Relaxed surfaces of ThNd7Ru8O24 (Pm)

Miller indices refer to the conventional cell with roughly a = 8.0 Å, b = 7.7 Å, c = 8.0 Å, beta = 97.7°. A slab's termination, or an adsorbate's site, needn't be the most stable one. Unless it was free, the lattice is the bulk crystal's, which may come from another functional.

A (001) slab (14 Nd, 48 O, 16 Ru and 2 Th atoms, net moment 16.2 μB), relaxed in r2SCAN with the first 34 atoms held:
80
Lattice="7.7319 0 0 0 7.9845 0 0 0 30.5225" pbc="T T F"
O 1.515 4.98 12.124
O 6.216 4.98 12.124
O 2.297 1.991 12.253
O 5.435 1.991 12.253
Nd 0 7.035 12.37
Th 0 3.241 12.634
O 0 1.06 13.565
O 2.321 7.214 13.68
O 5.411 7.214 13.68
O 3.866 4.632 13.903
Ru 1.943 1.212 14.182
Ru 5.789 1.212 14.182
Ru 1.931 5.211 14.173
Ru 5.8 5.211 14.173
O 0 5.789 14.416
O 1.511 3.206 14.649
O 6.221 3.206 14.649
O 3.866 1.399 14.788
Nd 3.866 7.191 15.735
Nd 3.866 3.414 15.967
O 1.545 0.469 16.105
O 6.187 0.469 16.105
O 2.324 5.435 16.197
O 5.408 5.435 16.197
Nd 0 2.484 16.355
Nd 0 6.698 16.569
O 0 4.506 17.526
O 2.316 2.712 17.637
O 5.416 2.712 17.637
O 3.866 0.133 17.88
Ru 1.944 0.704 18.132
Ru 5.788 0.704 18.132
Ru 1.931 4.697 18.12
Ru 5.801 4.697 18.12
Nd 3.866 0.356 8.021
O 1.611 1.519 8.032
O 6.121 1.519 8.032
O 2.328 6.513 8.166
O 5.404 6.513 8.166
Nd 3.866 4.78 8.271
Nd 0 3.31 8.556
Nd 0 7.752 8.674
O 0 5.502 9.426
O 2.309 3.729 9.62
O 5.423 3.729 9.62
O 3.866 1.121 10.021
Ru 1.924 5.746 10.144
Ru 5.808 5.746 10.144
Ru 1.92 1.716 10.168
Ru 5.812 1.716 10.168
O 0 2.328 10.54
O 1.491 7.712 10.655
O 6.241 7.712 10.655
O 3.866 5.907 10.804
Nd 3.866 3.704 11.764
Nd 3.866 7.913 12.046
O 0 1.279 18.457
O 1.55 6.682 18.632
O 6.182 6.682 18.632
O 3.866 4.913 18.717
Nd 3.866 2.821 19.854
O 1.522 4.036 19.972
O 6.209 4.036 19.972
Nd 3.866 6.85 20.029
O 2.343 1.017 20.124
O 5.389 1.017 20.124
Nd 0 6.191 20.431
Th 0 2.363 20.572
O 0 0.29 21.566
O 2.13 6.379 21.67
O 5.602 6.379 21.67
O 3.866 4.18 21.797
Ru 2.087 0.459 22.076
Ru 5.645 0.459 22.076
Ru 1.968 4.408 22.206
Ru 5.764 4.408 22.206
O 1.71 2.46 22.324
O 6.022 2.46 22.324
O 0 4.65 22.318
O 3.866 0.47 22.602

A (001) slab (14 Nd, 48 O, 16 Ru and 2 Th atoms, net moment 22 μB), relaxed in r2SCAN with the first 35 atoms held:
80
Lattice="7.7319 0 0 0 7.9845 0 0 0 30.5123" pbc="T T F"
O 3.866 5.666 12.112
Ru 1.943 2.246 12.391
Ru 5.789 2.246 12.391
Ru 1.931 6.245 12.382
Ru 5.8 6.245 12.382
O 0 6.823 12.625
O 1.511 4.24 12.858
O 6.221 4.24 12.858
O 3.866 2.434 12.997
Nd 3.866 0.241 13.944
Nd 3.866 4.449 14.176
O 1.545 1.504 14.314
O 6.187 1.504 14.314
O 2.324 6.47 14.406
O 5.408 6.47 14.406
Nd 0 3.518 14.564
Nd 0 7.732 14.778
O 0 5.54 15.735
O 2.316 3.747 15.846
O 5.416 3.747 15.846
O 3.866 1.167 16.089
Ru 1.944 1.738 16.341
Ru 5.788 1.738 16.341
Ru 1.931 5.731 16.329
Ru 5.801 5.731 16.329
O 0 2.311 16.648
O 1.551 7.715 16.828
O 6.181 7.715 16.828
O 3.866 5.911 16.938
Nd 3.866 3.72 17.884
Nd 3.866 7.914 18.139
O 1.515 4.98 18.258
O 6.216 4.98 18.258
O 2.297 1.991 18.387
O 5.435 1.991 18.387
O 2.166 4.594 8.117
O 5.566 4.594 8.117
O 0 6.47 8.067
O 3.866 2.363 8.176
Ru 1.919 2.62 8.283
Ru 5.813 2.62 8.283
Ru 1.903 6.543 8.266
Ru 5.829 6.543 8.266
O 0 2.85 8.668
O 1.758 0.57 8.787
O 5.974 0.57 8.787
O 3.866 6.753 8.765
Nd 3.866 4.631 9.91
Nd 3.866 0.802 10.041
Nd 0 0.069 10.37
O 2.27 2.944 10.534
O 5.462 2.944 10.534
O 1.509 5.961 10.458
O 6.223 5.961 10.458
Th 0 4.167 10.618
O 0 2.052 11.751
O 2.334 0.268 11.87
O 5.398 0.268 11.87
Nd 0 7.04 18.46
Th 0 3.258 18.755
O 0 1.06 19.685
O 2.375 7.224 19.847
O 5.356 7.224 19.847
O 3.866 4.647 19.992
Ru 1.941 5.24 20.34
Ru 5.791 5.24 20.34
Ru 1.939 1.211 20.366
Ru 5.793 1.211 20.366
O 0 5.833 20.484
O 1.519 3.235 20.888
O 6.213 3.235 20.888
O 3.866 1.453 21.085
Nd 3.866 7.189 21.818
Nd 3.866 3.636 21.944
Nd 0 2.149 22.273
O 1.537 0.431 22.35
O 6.195 0.431 22.35
O 2.259 5.433 22.463
O 5.473 5.433 22.463
Nd 0 6.587 22.49

A (010) slab (14 Nd, 48 O, 16 Ru and 2 Th atoms, net moment 8 μB), relaxed in r2SCAN with the first 28 atoms held:
80
Lattice="7.9845 0 0 -1.0344 7.9246 0 0 0 29.5416" pbc="T T F"
O -0.269 2.468 13.227
O 4.98 3.897 13.191
O 3.206 6.422 13.187
O 0.469 7.878 13.221
Ru 1.738 1.98 13.62
Ru 5.731 1.968 13.607
Ru 5.211 5.946 13.607
Ru 1.212 5.955 13.619
O 6.47 0.046 14
O 3.747 1.485 13.992
O 1.991 4.026 13.973
O 7.214 5.453 13.997
O 1.167 1.728 15.542
O 5.911 2.577 15.542
Nd 3.72 3.523 15.542
Nd -0.07 3.778 15.542
O 4.632 5.675 15.542
O 1.399 6.561 15.542
Nd -0.793 7.507 15.542
Nd 3.414 7.74 15.542
O 6.47 0.046 17.084
O 3.747 1.485 17.092
O 1.991 4.026 17.111
O 7.214 5.453 17.087
Ru 1.738 1.98 17.464
Ru 5.731 1.968 17.477
Ru 5.211 5.946 17.476
Ru 1.212 5.955 17.465
O 1.637 1.905 7.536
O 1.158 6.177 7.556
O 6.087 2.419 7.713
O 4.662 5.538 7.71
Nd 3.919 3.349 7.995
Nd 0.061 3.71 8.024
Nd 3.186 7.236 8.088
Nd -0.493 7.778 8.12
O 3.827 1.292 9.315
O 2.109 4.04 9.323
O 7.171 5.408 9.322
O 5.489 7.909 9.276
Ru 5.802 1.891 9.678
Ru 1.834 1.964 9.666
Ru 1.197 5.908 9.699
Ru 5.212 5.874 9.72
O -0.185 2.501 10.082
O 4.971 3.787 10.126
O 3.215 6.389 10.237
O 0.468 7.846 10.203
O 5.55 1.431 11.646
Nd 3.523 0.22 11.715
Nd 7.72 0.421 11.726
O 2.297 2.278 11.676
Nd 7.02 4.149 11.677
Th 3.221 4.389 11.691
O 1.054 5.319 11.68
O 5.755 6.192 11.669
O 0.466 7.889 17.841
O -0.269 2.457 17.855
O 4.977 3.919 17.888
O 3.194 6.414 17.879
O 2.292 2.308 19.317
Nd 3.51 0.165 19.424
Nd 7.769 0.41 19.412
O 5.542 1.344 19.406
Nd 7.083 4.114 19.446
O 1.074 5.408 19.361
O 5.81 6.184 19.398
Th 3.276 4.395 19.549
O 5.16 3.999 20.827
O 3.237 6.313 20.828
O 1.64 0.03 20.917
O 7.622 2.263 20.937
Ru 5.443 1.977 21.334
Ru 1.631 2.176 21.439
Ru 0.849 5.993 21.441
Ru 5.219 6.376 21.384
O 3.516 1.992 21.703
O 1.487 4.216 21.673
O 5.917 0.23 21.907
O 6.971 6.04 21.934

A (100) slab (14 Nd, 48 O, 16 Ru and 2 Th atoms, net moment 11.3 μB), relaxed in r2SCAN with the first 35 atoms held:
80
Lattice="7.7319 0 0 0 7.9918 0 0 0 30.4929" pbc="T T F"
O 0 6.313 12.1
Ru 1.931 1.737 12.365
Ru 5.8 1.737 12.365
Ru 1.931 5.748 12.367
Ru 5.801 5.748 12.367
O 3.866 5.168 12.624
O 2.324 7.751 12.85
O 5.408 7.751 12.85
O 0 1.571 12.97
Nd 0 3.761 13.941
Nd 0 7.546 14.15
O 2.321 2.485 14.288
O 5.411 2.485 14.288
O 1.551 5.51 14.399
O 6.181 5.51 14.399
Nd 3.866 0.445 14.532
Nd 3.866 4.236 14.766
O 3.866 6.429 15.727
O 1.545 0.241 15.831
O 6.187 0.241 15.831
O 0 2.837 16.089
Ru 1.943 2.244 16.319
Ru 5.789 2.244 16.319
Ru 1.944 6.253 16.326
Ru 5.788 6.253 16.326
O 3.866 1.667 16.583
O 2.297 4.257 16.842
O 5.435 4.257 16.842
O 0 6.023 16.934
Nd 0 0.254 17.861
Th 0 4.042 18.131
O 2.316 7.004 18.254
O 5.416 7.004 18.254
O 1.511 2.039 18.357
O 6.221 2.039 18.357
O 3.866 5.465 7.918
O 1.713 7.417 8.148
O 6.019 7.417 8.148
O 0 1.661 8.2
Ru 1.971 1.333 8.34
Ru 5.761 1.333 8.34
Ru 2.083 5.464 8.443
Ru 5.649 5.464 8.443
O 3.866 1.123 8.741
O 2.115 3.371 8.884
O 5.617 3.371 8.884
O 0 5.212 8.959
Nd 0 7.336 9.961
Th 0 3.185 10.081
O 2.359 6.028 10.387
O 5.373 6.028 10.387
O 1.495 1.091 10.54
O 6.237 1.091 10.54
Nd 3.866 3.918 10.489
Nd 3.866 7.819 10.757
O 3.866 1.983 11.836
O 1.521 3.744 11.839
O 6.211 3.744 11.839
Nd 3.866 4.979 18.449
Nd 3.866 0.746 18.72
O 3.866 2.962 19.677
O 1.468 4.768 19.813
O 6.263 4.768 19.813
O 0 7.339 19.996
Ru 1.927 2.786 20.332
Ru 5.805 2.786 20.332
Ru 1.919 6.752 20.321
Ru 5.813 6.752 20.321
O 3.866 6.176 20.475
O 2.304 0.773 20.886
O 5.427 0.773 20.886
O 0 2.561 21.044
Nd 0 4.809 21.823
Nd 0 0.388 21.933
Nd 3.866 1.825 22.217
O 2.327 3.562 22.315
O 5.405 3.562 22.315
O 1.604 6.552 22.444
O 6.128 6.552 22.444
Nd 3.866 5.381 22.468

A (011) slab (14 Nd, 48 O, 16 Ru and 2 Th atoms, net moment 24 μB), relaxed in r2SCAN with the first 32 atoms held:
80
Lattice="7.9845 0 0 -1.0344 11.0717 0 0 0 26.2874" pbc="T T F"
O 3.747 2.68 11.126
Nd 3.72 5.222 11.44
Nd -0.07 5.404 11.618
Ru 1.738 2.775 11.738
Ru 5.731 2.757 11.739
O 7.214 7.682 11.682
Ru 5.211 8.307 11.748
Ru 1.212 8.305 11.762
O 3.206 8.941 11.779
Nd 3.518 0.146 11.889
Nd 7.732 0.298 12.038
O 7.715 2.849 12.36
O 5.54 0.983 12.706
O 0.469 9.959 12.82
O 1.991 4.486 12.914
O 4.632 6.762 12.943
O 2.311 1.637 13.344
O 4.98 3.848 13.384
O 5.435 9.481 13.442
O 1.399 7.396 13.561
O 7.214 5.523 13.894
Nd 7.191 8.073 14.223
Nd 3.414 8.24 14.385
O 2.712 10.517 14.441
Ru 1.738 0.06 14.521
Ru 5.731 0.06 14.503
Ru 1.212 5.619 14.514
Ru 5.211 5.605 14.517
O 7.715 0.683 14.58
Nd 7.035 2.965 14.64
Th 3.241 3.154 14.824
O 3.206 5.651 15.15
O 2.065 7.013 7.932
O 2.338 1.583 7.975
O 6.215 3.577 8
O 5.001 9.095 8.064
O -0.881 10.954 8.422
Nd 0.138 2.348 8.743
Nd 4.321 2.44 8.895
Ru 1.694 5.428 8.879
Ru 1.091 10.973 8.86
O 3.693 4.717 8.984
Ru 5.725 5.204 8.971
Ru 5.196 10.825 8.996
O -0.351 5.941 9.095
Nd 6.982 8.218 9.129
Th 3.209 8.355 9.3
O 3.141 10.918 9.453
O 0.984 9.252 9.896
O 5.012 7.028 10.038
O 6.411 1.584 10.12
O 1.191 3.901 10.101
O 5.861 9.784 10.581
O 1.485 1.077 10.657
O 5.907 4.544 10.836
O 1.988 6.691 10.756
O 1.055 3.813 15.425
O 4.96 1.71 15.464
O 5.466 7.259 15.602
O 0.056 9.671 15.651
O 1.93 1.309 16.227
O 5.786 4.463 16.157
O 0.548 6.791 16.166
O 4.921 10.135 16.335
O 2.783 8.413 16.794
Nd 2.718 11.011 16.985
Nd 7.954 0.044 17.137
O 7.319 2.355 17.145
O 3.268 3.626 17.227
Ru 1.222 3.103 17.283
Ru 0.763 8.482 17.317
Ru 5.296 2.882 17.39
Nd 2.649 5.903 17.406
Ru 4.808 8.42 17.387
Nd 6.799 6.003 17.569
O 6.781 8.439 17.814
O 0.734 4.722 18.242
O 0.902 10.163 18.208
O 4.924 1.366 18.344
O 4.619 6.736 18.305

A (20-1) slab (21 Nd, 72 O, 24 Ru and 3 Th atoms, net moment 31.8 μB), relaxed in r2SCAN with the first 47 atoms held:
120
Lattice="7.7319 0 0 0 16.9172 0 0 0 27.2078" pbc="T T F"
O 2.316 14.216 11.55
O 5.416 14.216 11.55
O 0 9.095 11.819
Nd 0 15.496 11.784
Nd 0 6.76 11.917
O 1.515 11.525 11.862
O 6.216 11.525 11.862
Nd 3.866 7.369 12.671
O 2.297 2.594 12.757
O 5.435 2.594 12.757
O 3.866 5.036 12.789
Nd 3.866 15.534 12.792
O 1.511 16.842 13.058
O 6.221 16.842 13.058
Ru 1.944 4.6 13.235
Ru 5.788 4.6 13.235
O 3.866 12.436 13.196
Ru 1.931 13.069 13.241
Ru 5.801 13.069 13.241
O 0 13.693 13.269
O 2.321 9.286 13.411
O 5.411 9.286 13.411
O 0 4.111 13.665
O 1.545 6.58 13.725
O 6.187 6.58 13.725
Nd 0 10.576 13.701
Th 0 1.801 13.796
Nd 3.866 2.461 14.553
O 2.324 14.612 14.605
O 5.408 14.612 14.605
O 3.866 0.126 14.654
Nd 3.866 10.61 14.653
O 1.551 11.908 14.924
O 6.181 11.908 14.924
O 3.866 7.489 15.056
Ru 1.943 8.123 15.093
Ru 5.789 8.123 15.093
Ru 1.931 16.587 15.102
Ru 5.8 16.587 15.102
O 0 8.754 15.167
O 2.316 4.361 15.29
O 5.416 4.361 15.29
Nd 0 5.642 15.524
O 1.515 1.67 15.602
O 6.216 1.67 15.602
O 0 16.157 15.559
Nd 0 13.823 15.658
O 2.107 7.271 8.003
O 5.625 7.271 8.003
Nd 0 8.379 8.332
Nd 3.866 0.464 9.107
Nd 3.866 8.411 9.114
O 2.061 12.715 9.119
O 5.671 12.715 9.119
O 3.866 15.015 9.061
Ru 1.978 5.951 9.415
Ru 5.754 5.951 9.415
O 1.45 9.891 9.378
O 6.282 9.891 9.378
Ru 1.934 14.621 9.383
Ru 5.798 14.621 9.383
O 3.866 5.397 9.451
O 0 6.502 9.536
O 2.278 2.245 9.647
O 5.454 2.245 9.647
O 0 14.151 9.809
Nd 0 3.426 9.93
Th 0 11.746 9.967
O 1.677 16.485 9.976
O 6.055 16.485 9.976
Nd 3.866 12.408 10.68
Nd 3.866 3.533 10.899
O 2.316 7.651 10.915
O 5.416 7.651 10.915
O 3.866 10.038 10.863
O 1.543 4.807 11.119
O 6.189 4.807 11.119
Ru 1.931 1.096 11.345
Ru 5.8 1.096 11.345
O 3.866 0.493 11.355
O 0 1.732 11.41
Ru 1.925 9.582 11.381
Ru 5.807 9.582 11.381
O 2.311 9.665 16.549
O 5.421 9.665 16.549
Nd 3.866 14.386 16.451
Nd 3.866 5.617 16.579
O 3.866 12.022 16.626
O 1.529 6.993 16.713
O 6.203 6.993 16.713
O 3.866 2.558 16.942
Ru 1.924 3.16 16.986
Ru 5.808 3.16 16.986
O 0 3.756 16.974
Ru 1.906 11.609 17.117
Ru 5.825 11.609 17.117
O 2.359 16.426 17.119
O 5.373 16.426 17.119
O 1.715 13.514 17.352
O 6.017 13.514 17.352
Nd 0 0.671 17.494
O 0 11.072 17.54
Th 0 8.762 17.669
Nd 3.866 9.25 18.344
Nd 3.866 0.829 18.382
O 2.159 4.696 18.366
O 5.573 4.696 18.366
O 3.866 7.007 18.465
O 1.598 1.983 18.69
O 6.134 1.983 18.69
Ru 1.906 15.149 18.735
Ru 5.826 15.149 18.735
O 0 15.581 18.813
Ru 1.894 6.549 18.959
Ru 5.838 6.549 18.959
O 3.866 14.971 18.951
Nd 0 3.783 19.243
O 1.726 8.499 19.189
O 6.006 8.499 19.189
O 0 6.081 19.522

A (10-1) slab (14 Nd, 48 O, 16 Ru and 2 Th atoms, net moment 30 μB), relaxed in r2SCAN with the first 32 atoms held:
80
Lattice="7.7319 0 0 0 10.5405 0 0 0 26.9718" pbc="T T F"
Nd 0 5.129 11.52
Th 0 10.366 11.516
O 3.866 3.207 11.723
O 3.866 8.495 11.725
Ru 1.944 2.641 11.986
Ru 5.788 2.641 11.986
Ru 1.931 7.91 11.981
Ru 5.8 7.91 11.981
O 0 2.032 12.214
O 0 7.346 12.256
Nd 3.866 5.43 12.441
Nd 3.866 0.174 12.458
O 1.545 4.319 13.146
O 6.187 4.319 13.146
O 1.515 9.603 13.159
O 6.216 9.603 13.159
O 2.316 1.689 13.822
O 5.416 1.689 13.822
O 2.321 6.96 13.813
O 5.411 6.96 13.813
Nd 0 2.803 14.496
Nd 0 8.063 14.542
O 3.866 4.697 14.714
O 3.866 9.982 14.729
Ru 1.931 0.017 14.996
Ru 5.801 0.017 14.996
Ru 1.943 5.276 14.972
Ru 5.789 5.276 14.972
O 0 0.59 15.244
O 0 5.84 15.265
Nd 3.866 7.758 15.443
Nd 3.866 2.481 15.451
O 2.086 1.595 7.953
O 5.646 1.595 7.953
O 2.091 6.848 7.96
O 5.641 6.848 7.96
Nd 0 2.672 8.514
Nd 0 7.896 8.49
O 3.866 4.621 8.735
O 3.866 9.892 8.709
Ru 1.975 5.202 8.903
Ru 5.757 5.202 8.903
Ru 1.98 10.484 8.877
Ru 5.752 10.484 8.877
O 0 0.473 9.226
O 0 5.722 9.204
Nd 3.866 2.38 9.387
Nd 3.866 7.642 9.385
O 1.544 3.562 10.109
O 6.188 3.562 10.109
O 1.505 8.844 10.107
O 6.227 8.844 10.107
O 2.261 0.955 10.909
O 5.471 0.955 10.909
O 2.295 6.268 10.886
O 5.437 6.268 10.886
O 1.542 3.631 16.08
O 6.19 3.631 16.08
O 1.572 8.914 16.084
O 6.16 8.914 16.084
O 2.345 0.926 16.867
O 5.387 0.926 16.867
O 2.318 6.206 16.863
O 5.414 6.206 16.863
Th 0 4.979 17.603
Nd 0 10.321 17.587
O 3.866 8.386 17.743
O 3.866 3.095 17.806
Ru 1.903 2.574 18.07
Ru 5.829 2.574 18.07
Ru 1.899 7.851 18.058
Ru 5.833 7.851 18.058
O 0 2.049 18.219
O 0 7.212 18.232
Nd 3.866 0.029 18.445
Nd 3.866 5.292 18.464
O 1.741 4.306 18.995
O 5.991 4.306 18.995
O 1.761 9.479 19.006
O 5.971 9.479 19.006

A (101) slab (14 Nd, 48 O, 16 Ru and 2 Th atoms, net moment 30 μB), relaxed in r2SCAN with the first 32 atoms held:
80
Lattice="7.7319 0 0 0 12.0058 0 0 0 25.4444" pbc="T T F"
O 3.866 5.744 10.844
O 3.866 11.749 10.826
Nd 0 2.56 11.261
Nd 0 8.516 11.251
Ru 1.931 -0.001 11.411
Ru 5.8 -0.001 11.411
Ru 1.944 6.006 11.41
Ru 5.788 6.006 11.41
Nd 3.866 3.461 11.567
Nd 3.866 9.471 11.573
O 0 0.273 11.976
O 0 6.234 12.02
O 2.321 1.83 12.363
O 5.411 1.83 12.363
O 2.316 7.842 12.364
O 5.416 7.842 12.364
O 2.297 4.846 13.114
O 5.435 4.846 13.114
O 2.324 10.838 13.08
O 5.408 10.838 13.08
O 0 3.281 13.485
O 0 9.263 13.464
Nd 3.866 0.457 13.892
Nd 3.866 6.477 13.878
Ru 1.943 2.988 14.049
Ru 5.789 2.988 14.049
Ru 1.931 9.014 14.037
Ru 5.801 9.014 14.037
Th 0 5.534 14.225
Nd 0 11.541 14.193
O 3.866 2.728 14.628
O 3.866 8.747 14.613
O 2.183 4.653 7.935
O 5.549 4.653 7.935
O 2.102 10.772 8.012
O 5.63 10.772 8.012
O 0 3.002 8.318
O 0 9.1 8.408
Nd 3.866 0.197 8.618
Ru 1.954 2.891 8.631
Ru 5.778 2.891 8.631
Nd 3.866 6.138 8.636
Ru 1.956 8.91 8.737
Ru 5.776 8.91 8.737
Nd 0 5.343 8.971
Th 0 11.395 9.002
O 3.866 2.621 9.237
O 3.866 8.582 9.205
O 1.588 7.093 9.64
O 6.144 7.093 9.64
O 1.55 1.161 9.668
O 6.182 1.161 9.668
O 1.502 4.237 10.594
O 6.23 4.237 10.594
O 1.474 10.214 10.574
O 6.258 10.214 10.574
O 1.502 1.208 14.874
O 6.23 1.208 14.874
O 1.483 7.194 14.851
O 6.248 7.194 14.851
O 1.569 4.123 15.79
O 6.163 4.123 15.79
O 1.584 10.168 15.775
O 6.148 10.168 15.775
O 3.866 5.581 16.277
O 3.866 11.63 16.251
Nd 0 2.354 16.475
Nd 0 8.427 16.488
Ru 1.96 5.94 16.745
Ru 5.772 5.94 16.745
Nd 3.866 3.141 16.823
Nd 3.866 9.195 16.816
Ru 1.951 11.912 16.786
Ru 5.781 11.912 16.786
O 0 6.077 17.013
O 0 0.017 17.079
O 2.171 1.672 17.505
O 5.561 1.672 17.505
O 2.164 7.729 17.461
O 5.568 7.729 17.461

A (110) slab (14 Nd, 48 O, 16 Ru and 2 Th atoms, net moment 20 μB), relaxed in r2SCAN with the first 32 atoms held:
80
Lattice="7.9918 0 0 1.0335 11.0665 0 0 0 26.3385" pbc="T T F"
O 4.253 2.83 11.134
Nd 4.231 0.29 11.496
Nd 0.446 0.14 11.642
O 8.785 8.924 11.712
Ru 2.243 2.765 11.778
Ru 6.255 2.767 11.777
Ru 2.772 8.292 11.772
Ru 6.781 8.298 11.767
Nd 4.045 5.4 11.91
O 4.768 7.676 11.88
Nd 8.266 5.227 12.079
O 8.233 2.694 12.397
O 6.062 4.554 12.736
O 2.482 1.047 12.926
O 2.021 6.653 12.853
O 6.189 9.82 12.997
O 2.824 3.934 13.342
O 5.506 1.663 13.399
O 6.986 7.142 13.501
O 3.002 9.215 13.588
O 7.751 0.017 13.923
Nd 8.772 8.552 14.235
Th 4.983 8.359 14.424
Ru 2.243 5.469 14.547
Ru 6.255 5.47 14.545
O 4.253 6.114 14.498
Ru 6.781 11.013 14.548
O 8.233 4.849 14.603
Ru 2.772 11.008 14.554
Nd 7.547 2.569 14.675
Nd 3.755 2.401 14.838
O 4.768 10.886 15.166
O 3.614 9.634 7.921
O 6.684 2.02 8.007
O 2.88 3.753 8.071
O 6.611 7.387 8.078
O 0.706 5.594 8.473
Nd 0.652 3.114 8.735
Ru 2.196 0.071 8.898
Th 4.853 3.071 8.909
Ru 6.238 0.299 9.033
O 4.213 0.837 9.02
Ru 2.611 5.527 9.039
Ru 6.781 5.73 9.005
O 1.185 10.651 9.051
Nd 8.545 8.36 9.18
Nd 4.758 8.229 9.317
O 4.694 5.561 9.51
O 2.554 7.373 9.924
O 1.684 1.616 10.147
O 6.575 9.555 10.07
O 6.945 3.916 10.153
O 7.419 6.797 10.627
O 2.007 4.497 10.684
O 3.511 9.927 10.793
O 6.416 0.975 10.868
O 1.566 1.728 15.466
O 5.509 3.855 15.529
O 6.981 9.228 15.596
O 1.597 6.949 15.671
O 6.317 1.082 16.185
O 2.091 9.856 16.193
O 2.43 4.258 16.259
O 6.461 6.431 16.381
O 4.362 8.237 16.776
Nd 4.29 5.563 17.039
O 7.852 3.181 17.191
Nd 8.465 5.499 17.155
O 3.803 1.963 17.275
Ru 1.766 2.467 17.297
Ru 2.315 8.171 17.325
Ru 6.44 8.31 17.322
Ru 5.805 2.664 17.42
Nd 4.258 10.766 17.451
Nd 8.406 10.726 17.648
O 8.346 8.236 17.847
O 2.464 6.499 18.217
O 1.307 0.867 18.311
O 6.243 10.007 18.31
O 5.462 4.169 18.415

A (10-2) slab (21 Nd, 72 O, 24 Ru and 3 Th atoms, net moment 32 μB), relaxed in r2SCAN with the first 53 atoms held:
120
Lattice="7.7319 0 0 0 16.9068 0 0 0 27.4071" pbc="T T F"
O 2.321 0.926 11.611
O 5.411 0.926 11.611
Nd 3.866 13.064 11.552
O 3.866 15.396 11.65
Nd 3.866 4.916 11.678
O 1.515 3.629 11.938
O 6.216 3.629 11.938
O 0 6.74 12.11
Ru 1.944 7.39 12.112
Ru 5.788 7.39 12.112
O 3.866 8.013 12.067
Ru 1.943 15.846 12.097
Ru 5.789 15.846 12.097
O 2.324 11.171 12.297
O 5.408 11.171 12.297
Nd 0 9.881 12.56
O 1.511 13.865 12.619
O 6.221 13.865 12.619
O 0 16.269 12.571
Nd 0 1.698 12.684
Nd 3.866 1.092 13.419
O 3.866 3.425 13.541
O 2.316 5.848 13.491
O 5.416 5.848 13.491
Nd 3.866 9.836 13.528
O 1.545 8.547 13.793
O 6.187 8.547 13.793
O 3.866 12.956 13.947
Ru 1.931 3.868 13.994
Ru 5.801 3.868 13.994
O 0 11.693 14.036
Ru 1.931 12.318 13.979
Ru 5.8 12.318 13.979
O 2.297 16.061 14.166
O 5.435 16.061 14.166
O 0 4.316 14.43
Th 0 14.779 14.416
O 1.551 1.882 14.483
O 6.181 1.882 14.483
Nd 0 6.651 14.516
Nd 3.866 6.011 15.295
O 3.866 8.343 15.392
O 2.321 10.78 15.354
O 5.411 10.78 15.354
Nd 3.866 14.77 15.421
O 1.515 13.482 15.681
O 6.216 13.482 15.681
O 3.866 0.96 15.81
Ru 1.943 8.793 15.84
Ru 5.789 8.793 15.84
Ru 1.944 0.337 15.855
Ru 5.788 0.337 15.855
O 0 16.594 15.852
O 3.866 5.347 7.684
Nd 3.866 3.045 7.987
O 2.094 7.749 7.982
O 5.638 7.749 7.982
Ru 1.99 5.862 8.237
Ru 5.742 5.862 8.237
O 2.307 1.23 8.534
O 5.425 1.23 8.534
O 0 6.265 8.786
O 1.687 3.969 8.853
O 6.045 3.969 8.853
Nd 0 8.549 8.888
Nd 0 0.135 9.002
Nd 3.866 8.046 9.563
O 3.866 10.358 9.751
Nd 3.866 16.881 9.814
O 2.135 12.727 9.861
O 5.597 12.727 9.861
Ru 1.976 10.883 10.139
Ru 5.756 10.883 10.139
O 1.495 15.649 10.098
O 6.237 15.649 10.098
Ru 1.958 2.429 10.235
Ru 5.774 2.429 10.235
O 0 1.885 10.311
O 3.866 3.035 10.264
O 2.273 6.207 10.515
O 5.459 6.207 10.515
Th 0 4.849 10.592
O 0 11.284 10.612
O 1.535 8.907 10.688
O 6.197 8.907 10.688
Nd 0 13.684 10.672
O 2.348 4.07 16.105
O 5.384 4.07 16.105
Nd 0 2.842 16.334
O 1.533 6.87 16.296
O 6.199 6.87 16.296
O 0 9.211 16.365
Nd 0 11.592 16.482
Nd 3.866 11.083 17.202
O 2.193 15.727 17.241
O 5.539 15.727 17.241
Nd 3.866 2.664 17.261
O 3.866 13.446 17.441
O 1.575 1.5 17.547
O 6.157 1.5 17.547
O 3.866 5.822 17.739
O 0 4.723 17.779
Ru 1.921 5.231 17.806
Ru 5.811 5.231 17.806
O 2.354 8.959 17.834
O 5.378 8.959 17.834
Ru 1.928 13.885 17.878
Ru 5.804 13.885 17.878
O 1.726 11.946 18.108
O 6.006 11.946 18.108
Nd 0 16.658 18.111
Th 0 7.632 18.223
O 0 14.29 18.199
Nd 3.866 7.685 19.129
O 1.745 6.544 19.286
O 5.987 6.544 19.286
O 0 9.692 19.447
Ru 1.911 10.214 19.426
Ru 5.821 10.214 19.426
O 3.866 10.412 19.663
